Relaxed crystal structures

La3Ni4Ga4 (I-43m), relaxed in r2SCAN:
{"group": "I-43m", "cell": {"a": 7.469}, "sites": [["La", "6b", 0, 0.5, 0.5], ["Ni", "8c", 0.1204, 0.1204, 0.1204], ["Ga", "8c", 0.3031, 0.3031, 0.3031]]}

CoNiGa2 (P4/mmm), no spin, relaxed in r2SCAN:
{"group": "P4/mmm", "cell": {"a": 2.746, "c": 6.229}, "sites": [["Co", "1a", 0, 0, 0], ["Ni", "1b", 0, 0, 0.5], ["Ga", "2h", 0.5, 0.5, 0.2455]]}

HfNi12Ga3 (P4/mmm), relaxed in r2SCAN:
{"group": "P4/mmm", "cell": {"a": 3.598, "c": 14.157}, "sites": [["Hf", "1a", 0, 0, 0], ["Ni", "1c", 0.5, 0.5, 0], ["Ni", "1d", 0.5, 0.5, 0.5], ["Ni", "2h", 0.5, 0.5, 0.2554], ["Ni", "4i", 0, 0.5, 0.1339], ["Ni", "4i", 0, 0.5, 0.3774], ["Ga", "1b", 0, 0, 0.5], ["Ga", "2g", 0, 0, 0.2562]]}
